Relaxed crystal structures

ThAl2 (P6/mmm), relaxed in PBE:
{"group": "P6/mmm", "cell": {"a": 4.419, "c": 4.156}, "sites": [["Th", "1a", 0, 0, 0], ["Al", "2d", "1/3", "2/3", 0.5]]}

ThSi2 (P6/mmm), relaxed in PBE:
{"group": "P6/mmm", "cell": {"a": 4.129, "c": 4.161}, "sites": [["Th", "1a", 0, 0, 0], ["Si", "2d", "1/3", "2/3", 0.5]]}

AcSi2 (P6/mmm), relaxed in PBE:
{"group": "P6/mmm", "cell": {"a": 4.219, "c": 4.605}, "sites": [["Ac", "1a", 0, 0, 0], ["Si", "2d", "1/3", "2/3", 0.5]]}

AcNi2 (P6/mmm), relaxed in PBE:
{"group": "P6/mmm", "cell": {"a": 4.148, "c": 4.206}, "sites": [["Ac", "1a", 0, 0, 0], ["Ni", "2d", "1/3", "2/3", 0.5]]}

KPt2 (P6/mmm), relaxed in PBE:
{"group": "P6/mmm", "cell": {"a": 4.316, "c": 5.129}, "sites": [["K", "1a", 0, 0, 0], ["Pt", "2d", "1/3", "2/3", 0.5]]}
